Relaxed structures: In0.1875Al0.4375Ga0.375As/GaAs0.8125P0.1875 on GaAs(001)

Each layer is strained to the substrate's lattice, and an alloy is one quasirandom cell.

A superlattice of the two layers (Al10As44Ga33In5P4), relaxed in r2SCAN:
96
Lattice="7.9917 0 0 0 7.9917 0 0 0 34.1857" pbc="T T T"
Al 3.995 4.045 0.723
In 7.99 4 0.783
Al 3.995 7.942 0.766
In 7.989 7.987 0.791
As 2.117 4.004 2.265
As 5.869 4.003 2.265
As 2.098 7.981 2.304
As 5.888 7.985 2.306
Ga 2.057 2.015 3.685
Al 5.943 2.018 3.68
Ga 2.043 5.974 3.701
Ga 5.948 5.974 3.698
As 0.001 2.091 5.018
As 7.991 5.91 5.043
As 4.003 1.995 5.164
As 3.995 5.996 5.169
Al 3.994 0.001 6.574
In 7.99 0.01 6.572
Ga 0.003 3.995 6.552
Ga 3.995 3.996 6.564
As 2.012 3.991 7.988
As 5.982 3.994 7.987
As 2.107 0.007 8.082
As 5.88 0.003 8.084
Al 5.941 2.02 9.443
Ga 2.051 5.973 9.438
Al 5.943 5.972 9.436
Al 2.051 2.019 9.451
As 7.99 2.005 10.734
As 7.99 5.989 10.735
As 3.997 2.02 10.955
As 4 5.973 10.951
In 0.002 0 12.358
Al 3.995 -0.001 12.367
In 0.002 3.998 12.372
Al 3.995 3.997 12.404
As 2.092 0.003 13.889
As 5.899 0.003 13.888
As 2.085 3.993 13.908
As 5.906 3.992 13.907
Ga 2.027 1.994 15.313
Al 5.973 1.993 15.302
Ga 2.028 5.998 15.3
Ga 5.965 5.998 15.298
As 0.001 1.993 16.695
As 4.004 1.996 16.742
As 0.001 5.997 16.674
As 3.997 5.995 16.742
Ga 3.995 0 18.142
Ga 0.002 4.007 18.105
Ga 3.995 3.995 18.139
Ga 0.002 7.979 18.112
As 1.993 4.007 19.533
As 6 4.005 19.531
As 1.994 7.98 19.536
As 6 7.981 19.535
Ga 1.991 1.998 20.922
Ga 6.002 1.998 20.923
Ga 2.035 5.993 20.964
Ga 5.959 5.993 20.962
As 0 1.998 22.342
As 3.996 1.998 22.313
As 0.001 5.993 22.342
P 3.997 5.993 22.314
Ga 0 3.998 23.748
Ga 3.996 4.041 23.677
Ga 3.996 7.946 23.677
Ga 0 7.989 23.748
As 2.021 4.002 25.12
As 5.971 4.002 25.12
As 2.02 7.984 25.121
As 5.971 7.984 25.121
Ga 2.049 1.998 26.524
Ga 5.942 1.998 26.525
Ga 2.042 5.993 26.536
Ga 5.949 5.993 26.536
As 0 1.999 27.903
P 3.995 1.998 27.875
As 0 5.992 27.905
P 3.995 5.993 27.876
Ga 3.995 0 29.184
Ga 3.995 3.995 29.187
Ga -0.001 4.001 29.321
Ga -0.001 7.985 29.315
As 2.05 4.003 30.662
As 5.94 4.003 30.662
As 2.048 7.985 30.655
As 5.942 7.984 30.655
Ga 2.052 1.994 32.053
Ga 5.937 1.994 32.053
Ga 2.09 5.998 32.085
Ga 5.897 5.997 32.086
As 7.99 5.996 33.345
As 7.99 1.995 33.351
P 3.993 6.004 33.541
As 3.995 1.988 33.556
